Relaxed structures: C2/c Cu6Sn5(110) on Fm-3m SrCl2(111)

2 cells of Cu6Sn5(110) on 6 of SrCl2(111), with [001] along [10-1]; the film is strained by +2.6% and −4.0% in the plane and +1.0% along its normal. The learned potential PET-MAD placed the film on the substrate, for up to three pairs of terminations. DFT then relaxed up to 6 Å on each side of the interface, with the rest of the substrate held and the rest of the film rigid, and the same atoms of each slab alone.

The interface (60 Cl, 48 Cu, 40 Sn and 30 Sr atoms), relaxed in r2SCAN+rVV10:
178
Lattice="-9.846 0 0 2.4615 -12.7903 0 0 0 44.8" pbc="T T F"
Cl -4.921 -11.366 6.554
Cl 0.002 -11.366 6.554
Cl -7.383 -7.103 6.554
Cl -2.46 -7.103 6.554
Cl -4.921 -2.839 6.554
Cl 0.002 -2.839 6.554
Sr -7.387 -9.951 7.657
Sr -2.464 -9.951 7.657
Sr -4.925 -5.687 7.657
Sr -0.002 -5.687 7.657
Sr -7.387 -1.424 7.657
Sr -2.464 -1.424 7.657
Cl -4.922 -8.526 8.656
Cl 0.001 -8.526 8.656
Cl -7.384 -4.263 8.656
Cl -2.461 -4.263 8.656
Cl -4.922 0.001 8.656
Cl 0.001 0.001 8.656
Cl -7.386 -9.949 10.654
Cl -2.463 -9.949 10.654
Cl -4.925 -5.685 10.654
Cl -0.002 -5.685 10.654
Cl -7.386 -1.422 10.654
Cl -2.463 -1.422 10.654
Sr -4.923 -8.527 11.654
Sr 0 -8.527 11.654
Sr -7.385 -4.263 11.654
Sr -2.462 -4.263 11.654
Sr -4.923 0 11.654
Sr 0 0 11.654
Cl -4.923 -11.369 12.659
Cl 0 -11.369 12.659
Cl -7.385 -7.106 12.659
Cl -2.462 -7.106 12.659
Cl -4.923 -2.842 12.659
Cl 0 -2.842 12.659
Cl -4.923 -8.527 14.668
Cl 0 -8.527 14.668
Cl -7.385 -4.263 14.668
Cl -2.462 -4.263 14.668
Cl -4.923 0 14.668
Cl 0 0 14.668
Sr -4.923 -11.369 15.673
Sr 0 -11.369 15.673
Sr -7.385 -7.106 15.673
Sr -2.462 -7.106 15.673
Sr -4.923 -2.842 15.673
Sr 0 -2.842 15.673
Cl -7.385 -9.948 16.678
Cl -2.462 -9.948 16.678
Cl -4.923 -5.685 16.678
Cl 0 -5.685 16.678
Cl -7.385 -1.421 16.678
Cl -2.462 -1.421 16.678
Cl -4.923 -11.369 18.688
Cl 0 -11.369 18.688
Cl -7.385 -7.106 18.688
Cl -2.462 -7.106 18.688
Cl -4.923 -2.842 18.688
Cl 0 -2.842 18.688
Sr -7.385 -9.948 19.693
Sr -2.462 -9.948 19.693
Sr -4.923 -5.685 19.693
Sr 0 -5.685 19.693
Sr -7.385 -1.421 19.693
Sr -2.462 -1.421 19.693
Cl -4.926 -8.492 20.711
Cl -0.005 -8.501 20.665
Cl -7.378 -4.283 20.727
Cl -2.484 -4.287 20.742
Cl -9.83 -0.024 20.676
Cl -4.915 -0.014 20.712
Cl -7.409 -10.012 22.602
Cl -2.471 -9.936 22.626
Cl -7.393 -1.481 22.733
Cl -2.381 -1.452 22.686
Cl -4.962 -5.643 22.81
Cl -0.003 -5.627 22.751
Sr -0.055 -8.68 23.592
Sr -7.383 -12.782 23.698
Sr -2.377 -12.726 23.675
Sr -4.96 -8.497 23.683
Sr -7.425 -4.256 23.784
Sr -2.442 -4.234 23.765
Cl -4.87 -11.307 24.382
Cl -7.554 -7.394 24.576
Cl -2.411 -7.138 24.608
Cl -4.836 -2.709 24.65
Cl 0.045 -11.398 24.695
Cl 0.007 -2.77 24.929
Cu -2.763 -8.019 26.699
Cu -4.121 -1.849 26.721
Cu -8.866 -1.8 26.844
Cu -7.378 -8.03 26.924
Sn -6.471 -5.532 27.04
Sn -5.384 -12.236 27.058
Sn -1.831 -10.236 27.642
Sn -4.971 -8.735 27.679
Sn -2.82 -3.921 27.702
Cu -2.884 -12.673 27.847
Sn -6.371 -2.297 27.82
Cu 2.078 -12.68 27.945
Cu -6.982 -10.323 27.988
Cu -4.093 -6.253 27.976
Cu 0.971 -6.28 27.995
Cu -8.314 -3.921 28.023
Sn -2.782 -0.649 28.496
Sn -1.459 -7.02 28.629
Cu 0.614 -10.963 29.02
Cu -4.262 -10.934 29.069
Cu -0.571 -4.581 29.112
Cu -5.381 -4.463 29.169
Sn 1.516 -8.486 29.291
Sn 0.281 -2.047 29.366
Cu -1.774 -11.558 29.938
Cu -2.985 -5.145 30.037
Cu -0.897 -9.216 30.13
Cu -2.135 -2.786 30.123
Sn -6.694 -11.752 30.235
Cu -5.791 -9.262 30.247
Sn -7.858 -5.32 30.256
Cu -7.007 -2.84 30.329
Sn -4.901 -6.856 30.461
Sn -6.163 -0.413 30.456
Cu -2.222 -7.304 31.215
Cu -3.45 -0.868 31.164
Sn -3.317 -9.705 31.26
Sn -4.525 -3.267 31.318
Cu -7.205 -7.545 31.561
Cu -8.426 -1.143 31.62
Sn 0.218 -11.323 31.694
Sn -1.011 -4.944 31.737
Sn 0.067 -8.167 32.376
Sn -1.164 -1.772 32.376
Cu -2.375 -11.941 32.487
Cu -3.605 -5.546 32.487
Cu -7.306 -12.161 32.806
Sn -6.22 -9.763 32.842
Cu -8.537 -5.766 32.806
Sn -7.451 -3.368 32.842
Sn -4.591 -12.66 33.708
Sn -5.822 -6.265 33.708
Sn -2.864 -7.707 33.841
Sn -4.095 -1.312 33.841
Cu 1.203 -10.259 33.931
Cu -3.779 -10.216 33.897
Cu -0.027 -3.864 33.931
Cu -5.01 -3.821 33.897
Cu -7.772 -7.922 34.081
Cu -9.002 -1.527 34.081
Sn -1.247 -11.01 34.679
Sn -2.477 -4.615 34.679
Cu -0.343 -8.539 35.029
Cu -1.574 -2.144 35.029
Cu -5.26 -8.6 35.144
Cu -6.491 -2.205 35.144
Sn 1.815 -12.427 35.368
Sn 0.584 -6.032 35.368
Cu -2.692 -9.117 36.02
Cu -3.923 -2.722 36.02
Cu -1.839 -6.766 36.123
Cu -3.07 -0.371 36.123
Cu -6.706 -6.82 36.185
Cu -7.937 -0.424 36.185
Sn -7.873 -9.158 36.477
Sn -9.104 -2.763 36.477
Sn -4.448 -10.845 36.658
Sn -5.678 -4.45 36.658
Cu -6.849 -11.37 37.343
Cu -1.8 -11.189 37.269
Sn -4.252 -7.22 37.297
Cu -8.079 -4.975 37.343
Cu -3.031 -4.793 37.269
Sn -5.482 -0.825 37.297
Sn -0.745 -8.748 37.826
Sn -1.975 -2.352 37.826
Sn 0.58 -11.952 38.227
Sn -0.651 -5.557 38.227

The strained slab of C2/c Cu6Sn5(110) alone (48 Cu and 40 Sn atoms), relaxed in r2SCAN+rVV10:
88
Lattice="-9.846 0 0 2.4615 -12.7903 0 0 0 25.6" pbc="T T F"
Sn -5.321 -12.107 7.143
Sn -6.552 -5.713 7.142
Cu -2.738 -8.196 7.193
Cu -3.969 -1.797 7.192
Cu -7.466 -8.111 7.328
Cu -8.694 -1.715 7.329
Sn -1.629 -10.377 7.896
Sn -5.039 -8.772 7.88
Sn -2.866 -3.982 7.896
Sn -6.268 -2.377 7.882
Cu -2.878 -12.706 8.18
Cu -4.11 -6.312 8.18
Cu 2.19 -12.688 8.263
Cu -6.978 -10.342 8.339
Cu 0.959 -6.293 8.263
Cu -8.208 -3.947 8.339
Sn -1.432 -7.017 8.927
Sn -2.662 -0.622 8.928
Cu -4.232 -10.942 9.331
Cu -5.463 -4.548 9.331
Cu 0.667 -10.977 9.354
Cu -0.565 -4.581 9.352
Sn 1.487 -8.497 9.681
Sn 0.256 -2.102 9.681
Cu -1.778 -11.567 10.263
Cu -3.008 -5.172 10.262
Cu -0.922 -9.236 10.419
Cu -2.154 -2.841 10.418
Sn -6.625 -11.761 10.532
Cu -5.772 -9.268 10.514
Sn -7.855 -5.366 10.532
Cu -7.003 -2.873 10.515
Sn -4.913 -6.86 10.703
Sn -6.143 -0.465 10.703
Sn -3.328 -9.717 11.539
Cu -2.239 -7.31 11.493
Sn -4.559 -3.323 11.539
Cu -3.47 -0.916 11.493
Cu -7.182 -7.557 11.88
Cu -8.413 -1.161 11.88
Sn 0.209 -11.355 12
Sn -1.022 -4.959 11.999
Sn 0.061 -8.178 12.651
Sn -1.169 -1.783 12.651
Cu -2.38 -11.952 12.762
Cu -3.611 -5.557 12.762
Cu -7.312 -12.172 13.081
Sn -6.226 -9.773 13.117
Cu -8.542 -5.777 13.081
Sn -7.457 -3.378 13.117
Sn -4.597 -12.671 13.983
Sn -5.828 -6.276 13.983
Sn -2.869 -7.718 14.116
Sn -4.1 -1.323 14.116
Cu 1.198 -10.27 14.206
Cu -3.785 -10.227 14.172
Cu -0.033 -3.875 14.206
Cu -5.015 -3.832 14.172
Cu -7.777 -7.933 14.356
Cu -9.008 -1.538 14.356
Sn -1.252 -11.021 14.954
Sn -2.483 -4.625 14.954
Cu -0.348 -8.55 15.305
Cu -1.579 -2.155 15.305
Cu -5.266 -8.611 15.419
Cu -6.497 -2.216 15.419
Sn 1.809 -12.438 15.644
Sn 0.579 -6.043 15.644
Cu -2.698 -9.127 16.295
Cu -3.929 -2.732 16.295
Cu -1.845 -6.777 16.398
Cu -3.075 -0.381 16.398
Cu -6.712 -6.83 16.46
Cu -7.942 -0.435 16.46
Sn -7.879 -9.169 16.752
Sn -9.109 -2.774 16.752
Sn -4.453 -10.856 16.933
Sn -5.684 -4.461 16.933
Cu -1.806 -11.199 17.544
Cu -3.037 -4.804 17.544
Cu -6.854 -11.38 17.618
Sn -4.257 -7.231 17.572
Cu -8.085 -4.985 17.618
Sn -5.488 -0.836 17.572
Sn -0.75 -8.758 18.101
Sn -1.981 -2.363 18.101
Sn 0.575 -11.963 18.502
Sn -0.656 -5.568 18.502

The interface (60 Cl, 48 Cu, 40 Sn and 30 Sr atoms), relaxed in r2SCAN+rVV10:
178
Lattice="-9.846 0 0 2.4615 -12.7903 0 0 0 44.8" pbc="T T F"
Cl -4.921 -11.366 6.546
Cl 0.002 -11.366 6.546
Cl -7.383 -7.103 6.546
Cl -2.46 -7.103 6.546
Cl -4.921 -2.839 6.546
Cl 0.002 -2.839 6.546
Sr -7.387 -9.951 7.648
Sr -2.464 -9.951 7.648
Sr -4.925 -5.687 7.648
Sr -0.002 -5.687 7.648
Sr -7.387 -1.424 7.648
Sr -2.464 -1.424 7.648
Cl -4.922 -8.526 8.648
Cl 0.001 -8.526 8.648
Cl -7.384 -4.263 8.648
Cl -2.461 -4.263 8.648
Cl -4.922 0.001 8.648
Cl 0.001 0.001 8.648
Cl -7.386 -9.949 10.645
Cl -2.463 -9.949 10.645
Cl -4.925 -5.685 10.645
Cl -0.002 -5.685 10.645
Cl -7.386 -1.422 10.645
Cl -2.463 -1.422 10.645
Sr -4.923 -8.527 11.645
Sr 0 -8.527 11.645
Sr -7.385 -4.263 11.645
Sr -2.462 -4.263 11.645
Sr -4.923 0 11.645
Sr 0 0 11.645
Cl -4.923 -11.369 12.65
Cl 0 -11.369 12.65
Cl -7.385 -7.106 12.65
Cl -2.462 -7.106 12.65
Cl -4.923 -2.842 12.65
Cl 0 -2.842 12.65
Cl -4.923 -8.527 14.66
Cl 0 -8.527 14.66
Cl -7.385 -4.263 14.66
Cl -2.462 -4.263 14.66
Cl -4.923 0 14.66
Cl 0 0 14.66
Sr -4.923 -11.369 15.665
Sr 0 -11.369 15.665
Sr -7.385 -7.106 15.665
Sr -2.462 -7.106 15.665
Sr -4.923 -2.842 15.665
Sr 0 -2.842 15.665
Cl -7.385 -9.948 16.67
Cl -2.462 -9.948 16.67
Cl -4.923 -5.685 16.67
Cl 0 -5.685 16.67
Cl -7.385 -1.421 16.67
Cl -2.462 -1.421 16.67
Cl -4.923 -11.369 18.679
Cl 0 -11.369 18.679
Cl -7.385 -7.106 18.679
Cl -2.462 -7.106 18.679
Cl -4.923 -2.842 18.679
Cl 0 -2.842 18.679
Sr -7.385 -9.948 19.684
Sr -2.462 -9.948 19.684
Sr -4.923 -5.685 19.684
Sr 0 -5.685 19.684
Sr -7.385 -1.421 19.684
Sr -2.462 -1.421 19.684
Cl -4.93 -8.504 20.676
Cl 0.016 -8.532 20.671
Cl -2.454 -4.26 20.681
Cl -7.401 -4.235 20.691
Cl -4.924 0.001 20.694
Cl -0.005 -0.043 20.734
Cl -2.429 -9.928 22.618
Cl -7.396 -9.998 22.689
Cl -0.03 -5.731 22.659
Cl -4.93 -5.58 22.658
Cl -2.544 -1.466 22.72
Cl -7.321 -1.363 22.768
Sr -4.864 -8.382 23.607
Sr -7.425 -4.224 23.646
Sr -2.417 -12.764 23.689
Sr -0.077 -8.586 23.694
Sr -2.438 -4.316 23.684
Sr -0.064 -0.004 23.74
Cl -7.43 -7.148 24.418
Cl -0.013 -2.888 24.543
Cl -4.769 -11.091 24.562
Cl -0.044 -11.408 24.746
Cl -2.493 -7.08 24.736
Cl -4.908 -2.965 24.936
Cu -5.787 -4.077 26.815
Cu -4.79 -10.681 26.893
Sn -8.064 -0.427 26.943
Sn -6.7 -6.453 27.05
Sn -0.318 -8.633 27.628
Sn -7.29 -10.061 27.686
Sn -8.443 -3.651 27.674
Sn -1.686 -2.199 27.655
Cu -3.213 -12.456 27.931
Cu 1.877 -12.539 27.912
Cu 0.663 -6.098 27.941
Cu -4.287 -6.037 27.886
Cu -5.206 -8.419 27.957
Cu -6.389 -2.048 28.1
Sn -1.841 -5.252 28.431
Sn -0.679 -11.674 28.468
Cu -7.813 -7.827 29.042
Cu -2.885 -7.758 28.987
Cu -4.133 -1.349 29.008
Cu -9.123 -1.483 29.139
Sn -3.806 -10.244 29.234
Sn -4.996 -3.893 29.303
Cu -0.507 -7.193 29.894
Cu -1.747 -0.79 29.941
Cu -1.379 -9.547 30.04
Cu -2.593 -3.15 30.082
Cu -6.305 -9.476 30.216
Sn -5.378 -6.989 30.187
Cu -7.541 -3.123 30.235
Sn -6.709 -0.586 30.218
Sn -7.204 -11.889 30.406
Sn -8.413 -5.534 30.458
Cu -1.285 -5.082 31.149
Cu -0.064 -11.45 31.169
Sn 1.043 -9.051 31.201
Sn -0.197 -2.689 31.251
Cu -4.901 -11.18 31.524
Sn -2.478 -7.425 31.65
Cu -6.118 -4.8 31.556
Sn -3.711 -1.011 31.664
Sn -2.33 -10.583 32.324
Sn -3.561 -4.188 32.324
Cu 0.111 -6.809 32.435
Cu -1.119 -0.414 32.435
Sn -5.889 -8.988 32.79
Cu -4.803 -6.59 32.754
Sn -7.12 -2.593 32.79
Cu -6.034 -0.194 32.754
Sn -6.262 -12.47 33.608
Sn -7.493 -6.075 33.608
Sn 0.59 -11.049 33.756
Cu 1.525 -8.505 33.846
Sn -0.64 -4.654 33.756
Cu 0.294 -2.11 33.846
Cu -3.473 -8.479 33.897
Cu -4.704 -2.084 33.897
Cu -4.326 -10.816 34.05
Cu -5.557 -4.421 34.05
Sn -1.033 -7.702 34.649
Sn -2.264 -1.306 34.649
Cu -1.928 -10.185 34.989
Cu -3.158 -3.79 34.989
Cu -6.9 -10.203 35.056
Cu -8.131 -3.808 35.056
Sn -2.81 -12.692 35.312
Sn -4.041 -6.297 35.312
Cu 0.403 -9.589 35.843
Cu -0.828 -3.194 35.843
Cu -0.384 -11.953 36.098
Cu -5.4 -11.912 36.132
Cu -1.615 -5.557 36.098
Cu -6.63 -5.517 36.132
Sn -4.287 -9.562 36.447
Sn -5.518 -3.167 36.447
Sn -7.589 -7.895 36.572
Sn -8.82 -1.5 36.572
Sn 2.046 -11.508 37.319
Cu -0.429 -7.511 37.277
Cu -5.219 -7.309 37.313
Sn 0.815 -5.113 37.319
Cu -1.659 -1.116 37.277
Cu -6.449 -0.914 37.313
Sn -1.578 -10.019 37.795
Sn -2.809 -3.624 37.795
Cu 0.926 -9.39 38.241
Sn -2.817 -6.775 38.201
Cu -0.304 -2.995 38.241
Sn -4.048 -0.379 38.201

The strained slab of C2/c Cu6Sn5(110) alone (48 Cu and 40 Sn atoms), relaxed in r2SCAN+rVV10:
88
Lattice="-9.846 0 0 2.4615 -12.7903 0 0 0 25.6" pbc="T T F"
Sn -6.781 -6.678 7.103
Sn -8.012 -0.285 7.102
Cu -4.842 -10.641 7.335
Cu -6.069 -4.245 7.335
Sn -7.331 -10.028 7.949
Sn -0.368 -8.607 7.903
Sn -8.56 -3.632 7.949
Sn -1.597 -2.213 7.903
Cu 1.89 -12.516 8.199
Cu -3.188 -12.416 8.184
Cu 0.659 -6.121 8.199
Cu -4.418 -6.022 8.184
Cu -5.222 -8.419 8.32
Cu -6.451 -2.023 8.32
Sn -0.662 -11.648 8.733
Sn -1.892 -5.253 8.733
Cu -2.907 -7.713 9.272
Cu -4.137 -1.318 9.271
Cu -7.814 -7.808 9.359
Cu -9.045 -1.413 9.36
Sn -3.757 -10.221 9.605
Sn -4.987 -3.826 9.606
Cu -0.503 -7.176 10.193
Cu -1.734 -0.781 10.193
Cu -1.351 -9.525 10.344
Cu -2.582 -3.13 10.344
Cu -6.305 -9.48 10.5
Sn -5.434 -6.956 10.469
Cu -7.535 -3.085 10.5
Sn -6.665 -0.56 10.47
Sn -7.192 -11.891 10.702
Sn -8.423 -5.495 10.702
Cu -0.043 -11.446 11.441
Cu -1.274 -5.051 11.441
Sn 1.05 -9.043 11.495
Sn -0.18 -2.648 11.495
Cu -4.895 -11.175 11.831
Cu -6.125 -4.78 11.832
Sn -2.466 -7.397 11.934
Sn -3.697 -1.002 11.934
Sn -2.316 -10.568 12.606
Sn -3.547 -4.173 12.606
Cu 0.125 -6.794 12.717
Cu -1.106 -0.399 12.717
Cu -4.79 -6.575 13.036
Cu -6.02 -0.179 13.036
Sn -5.875 -8.973 13.072
Sn -7.106 -2.578 13.072
Sn -6.248 -12.455 13.89
Sn -7.479 -6.06 13.89
Sn 0.604 -11.034 14.038
Sn -0.626 -4.639 14.038
Cu 1.539 -8.49 14.128
Cu 0.308 -2.095 14.128
Cu -3.46 -8.464 14.178
Cu -4.69 -2.069 14.178
Cu -4.312 -10.801 14.332
Cu -5.543 -4.406 14.332
Sn -1.019 -7.687 14.931
Sn -2.25 -1.291 14.931
Cu -6.886 -10.188 15.338
Cu -1.914 -10.17 15.271
Cu -8.117 -3.793 15.338
Cu -3.145 -3.775 15.271
Sn -2.797 -12.677 15.594
Sn -4.027 -6.282 15.594
Cu 0.417 -9.574 16.125
Cu -0.814 -3.179 16.125
Cu -5.386 -11.897 16.414
Cu -0.37 -11.938 16.38
Cu -6.617 -5.502 16.414
Cu -1.601 -5.542 16.38
Sn -4.274 -9.547 16.729
Sn -5.504 -3.152 16.729
Sn -7.575 -7.88 16.854
Sn -8.806 -1.485 16.854
Sn 2.06 -11.493 17.601
Cu -0.415 -7.496 17.559
Cu -5.205 -7.294 17.595
Sn 0.829 -5.098 17.601
Cu -1.646 -1.101 17.559
Cu -6.436 -0.899 17.595
Sn -1.564 -10.004 18.077
Sn -2.795 -3.609 18.077
Cu 0.94 -9.375 18.523
Sn -2.803 -6.76 18.483
Cu -0.291 -2.98 18.523
Sn -4.034 -0.364 18.483

The interface (60 Cl, 48 Cu, 40 Sn and 30 Sr atoms), relaxed in r2SCAN+rVV10:
178
Lattice="-9.846 0 0 2.4615 -12.7903 0 0 0 44.8" pbc="T T F"
Cl -4.921 -11.366 6.582
Cl 0.002 -11.366 6.582
Cl -7.383 -7.103 6.582
Cl -2.46 -7.103 6.582
Cl -4.921 -2.839 6.582
Cl 0.002 -2.839 6.582
Sr -7.387 -9.951 7.684
Sr -2.464 -9.951 7.684
Sr -4.925 -5.687 7.684
Sr -0.002 -5.687 7.684
Sr -7.387 -1.424 7.684
Sr -2.464 -1.424 7.684
Cl -4.922 -8.526 8.684
Cl 0.001 -8.526 8.684
Cl -7.384 -4.263 8.684
Cl -2.461 -4.263 8.684
Cl -4.922 0.001 8.684
Cl 0.001 0.001 8.684
Cl -7.386 -9.949 10.681
Cl -2.463 -9.949 10.681
Cl -4.925 -5.685 10.681
Cl -0.002 -5.685 10.681
Cl -7.386 -1.422 10.681
Cl -2.463 -1.422 10.681
Sr -4.923 -8.527 11.681
Sr 0 -8.527 11.681
Sr -7.385 -4.263 11.681
Sr -2.462 -4.263 11.681
Sr -4.923 0 11.681
Sr 0 0 11.681
Cl -4.923 -11.369 12.686
Cl 0 -11.369 12.686
Cl -7.385 -7.106 12.686
Cl -2.462 -7.106 12.686
Cl -4.923 -2.842 12.686
Cl 0 -2.842 12.686
Cl -4.923 -8.527 14.696
Cl 0 -8.527 14.696
Cl -7.385 -4.263 14.696
Cl -2.462 -4.263 14.696
Cl -4.923 0 14.696
Cl 0 0 14.696
Sr -4.923 -11.369 15.701
Sr 0 -11.369 15.701
Sr -7.385 -7.106 15.701
Sr -2.462 -7.106 15.701
Sr -4.923 -2.842 15.701
Sr 0 -2.842 15.701
Cl -7.385 -9.948 16.706
Cl -2.462 -9.948 16.706
Cl -4.923 -5.685 16.706
Cl 0 -5.685 16.706
Cl -7.385 -1.421 16.706
Cl -2.462 -1.421 16.706
Cl -4.923 -11.369 18.715
Cl 0 -11.369 18.715
Cl -7.385 -7.106 18.715
Cl -2.462 -7.106 18.715
Cl -4.923 -2.842 18.715
Cl 0 -2.842 18.715
Sr -7.385 -9.948 19.72
Sr -2.462 -9.948 19.72
Sr -4.923 -5.685 19.72
Sr 0 -5.685 19.72
Sr -7.385 -1.421 19.72
Sr -2.462 -1.421 19.72
Cl -4.942 -8.547 20.714
Cl 0.015 -8.515 20.71
Cl -7.384 -4.293 20.737
Cl -2.471 -4.248 20.684
Cl -9.822 -0.005 20.716
Cl -2.472 -12.776 20.756
Cl -7.487 -9.996 22.73
Cl -2.413 -9.835 22.73
Cl -4.854 -5.714 22.713
Cl -0.104 -5.71 22.728
Cl -7.412 -1.498 22.732
Cl -2.405 -1.42 22.683
Sr -4.93 -8.519 23.649
Sr -2.457 -4.258 23.653
Sr -7.38 -4.237 23.695
Sr -4.873 -0.068 23.709
Sr -0.011 -0.006 23.71
Sr -0.041 -8.592 23.765
Cl -4.852 -11.343 24.288
Cl -7.473 -7.1 24.385
Cl -4.803 -2.893 24.676
Cl -0.071 -2.877 24.822
Cl -0.04 -11.468 24.852
Cl -2.496 -6.986 25.121
Sn -7.04 -0.828 26.835
Sn -5.868 -7.157 26.921
Sn -5.951 -10.291 27.296
Sn -7.116 -3.936 27.338
Cu -3.298 -6.633 27.453
Sn 0.437 -8.768 27.682
Cu -4.664 -0.13 27.701
Cu -6.943 -12.713 27.776
Cu -8.24 -6.331 27.846
Sn -0.777 -2.29 27.904
Sn 0.174 -12.353 28.429
Sn -3.206 -10.685 28.525
Sn -1.02 -6.032 28.545
Sn -4.353 -4.372 28.547
Cu -3.294 -1.957 28.843
Cu -2.019 -8.383 28.868
Cu 1.927 -10.651 29.043
Cu -7.045 -8.292 28.961
Cu 0.711 -4.259 29.045
Cu -8.231 -1.912 28.951
Sn -4.504 -7.529 29.617
Sn -5.821 -1.169 29.694
Cu -0.522 -10.072 29.901
Cu -1.851 -3.74 29.911
Cu -5.517 -10.026 30.014
Cu -6.733 -3.678 30.021
Sn -6.433 -12.523 30.354
Sn -7.664 -6.133 30.394
Cu -3.086 -9.464 30.934
Cu -4.308 -3.078 30.932
Cu -3.981 -11.775 31.092
Cu -5.197 -5.403 31.082
Cu 0.894 -11.744 31.181
Sn -8.013 -9.239 31.233
Cu -0.347 -5.35 31.182
Sn -9.279 -2.842 31.231
Sn -2.372 -1.391 31.304
Sn -1.147 -7.799 31.351
Sn -1.551 -11.294 32.17
Cu -3.868 -7.322 32.2
Sn -2.789 -4.917 32.204
Cu -5.089 -0.913 32.229
Cu 1.068 -7.07 32.549
Cu -0.163 -0.675 32.549
Sn -5.106 -9.682 32.659
Sn -6.337 -3.287 32.659
Sn -6.186 -6.45 33.325
Sn -7.417 -0.055 33.325
Cu -2.527 -9.084 33.448
Cu -3.758 -2.689 33.448
Sn 1.335 -11.235 33.797
Cu -7.41 -8.83 33.806
Sn 0.105 -4.84 33.797
Cu -8.64 -2.435 33.806
Sn -0.258 -8.362 34.618
Sn -1.489 -1.967 34.618
Cu -1.115 -10.77 34.82
Sn -3.19 -6.882 34.79
Cu -2.346 -4.374 34.82
Sn -4.421 -0.487 34.79
Cu -6.114 -10.746 34.897
Cu -7.345 -4.351 34.897
Cu -8.178 -6.703 35.04
Cu -9.408 -0.308 35.04
Sn -3.701 -10.012 35.665
Sn -4.932 -3.617 35.665
Cu -4.526 -12.487 36.001
Cu 0.427 -12.444 35.999
Cu -5.757 -6.092 36.001
Cu -0.804 -6.049 35.999
Sn -6.615 -8.535 36.4
Sn -7.846 -2.139 36.4
Cu -2.289 -11.865 36.969
Cu -3.52 -5.47 36.969
Cu -4.206 -7.81 37.069
Cu 0.571 -7.839 37.145
Cu -5.437 -1.415 37.069
Cu -0.66 -1.444 37.145
Sn -6.817 -11.896 37.404
Sn -8.047 -5.501 37.404
Sn -0.365 -10.296 37.498
Sn -1.596 -3.901 37.498
Cu -2.792 -9.617 38.015
Cu -4.023 -3.222 38.015
Cu -7.896 -9.733 38.147
Cu -9.127 -3.337 38.147
Sn -1.843 -7.21 38.222
Sn -3.074 -0.815 38.222

The strained slab of C2/c Cu6Sn5(110) alone (48 Cu and 40 Sn atoms), relaxed in r2SCAN+rVV10:
88
Lattice="-9.846 0 0 2.4615 -12.7903 0 0 0 25.6" pbc="T T F"
Sn -5.753 -7.226 7.087
Sn -6.984 -0.831 7.087
Sn -5.87 -10.318 7.56
Sn -7.101 -3.923 7.56
Cu -3.391 -6.526 8.017
Cu -4.622 -0.131 8.017
Cu -6.914 -12.736 8.061
Sn 0.454 -8.739 8.086
Cu -8.145 -6.341 8.061
Sn -0.777 -2.344 8.085
Sn 0.218 -12.386 8.748
Sn -1.013 -5.99 8.748
Sn -3.159 -10.698 8.859
Sn -4.389 -4.303 8.859
Cu -6.999 -8.318 9.197
Cu -2.03 -8.346 9.162
Cu -3.26 -1.952 9.162
Cu -8.23 -1.923 9.197
Cu 1.977 -10.676 9.303
Cu 0.746 -4.281 9.303
Sn -4.595 -7.574 9.97
Sn -5.825 -1.178 9.97
Cu -0.572 -10.103 10.206
Cu -1.802 -3.707 10.207
Cu -5.514 -10.076 10.303
Cu -6.744 -3.681 10.303
Sn -6.42 -12.557 10.641
Sn -7.65 -6.161 10.641
Cu -3.079 -9.471 11.236
Cu -4.31 -3.076 11.236
Cu -3.975 -11.792 11.395
Cu -5.206 -5.397 11.395
Cu 0.905 -11.751 11.451
Sn -8.026 -9.247 11.49
Cu -0.326 -5.356 11.451
Sn -9.257 -2.852 11.491
Sn -1.14 -7.792 11.62
Sn -2.371 -1.397 11.62
Sn -1.544 -11.316 12.473
Cu -3.857 -7.324 12.513
Sn -2.775 -4.92 12.473
Cu -5.088 -0.929 12.513
Cu 1.072 -7.087 12.836
Cu -0.159 -0.692 12.836
Sn -5.102 -9.7 12.946
Sn -6.333 -3.305 12.946
Sn -6.182 -6.468 13.612
Sn -7.413 -0.072 13.612
Cu -2.523 -9.102 13.735
Cu -3.754 -2.707 13.735
Sn 1.339 -11.253 14.084
Cu -7.406 -8.848 14.093
Sn 0.109 -4.858 14.084
Cu -8.636 -2.453 14.093
Sn -0.254 -8.38 14.905
Sn -1.485 -1.985 14.905
Cu -1.111 -10.787 15.107
Sn -3.186 -6.9 15.077
Cu -2.342 -4.392 15.107
Sn -4.417 -0.504 15.077
Cu -6.11 -10.764 15.184
Cu -7.341 -4.369 15.184
Cu -8.174 -6.721 15.327
Cu -9.404 -0.326 15.327
Sn -3.697 -10.03 15.952
Sn -4.928 -3.635 15.952
Cu -4.522 -12.505 16.288
Cu 0.431 -12.462 16.286
Cu -5.753 -6.11 16.288
Cu -0.8 -6.067 16.286
Sn -6.611 -8.552 16.686
Sn -7.842 -2.157 16.686
Cu -2.285 -11.883 17.256
Cu -3.516 -5.487 17.256
Cu 0.575 -7.856 17.432
Cu -4.202 -7.828 17.356
Cu -0.656 -1.461 17.432
Cu -5.433 -1.433 17.356
Sn -6.813 -11.914 17.691
Sn -8.043 -5.519 17.691
Sn -0.361 -10.313 17.785
Sn -1.592 -3.918 17.785
Cu -2.789 -9.635 18.302
Cu -4.019 -3.24 18.302
Cu -7.892 -9.75 18.434
Cu -9.123 -3.355 18.434
Sn -1.839 -7.228 18.509
Sn -3.07 -0.833 18.509
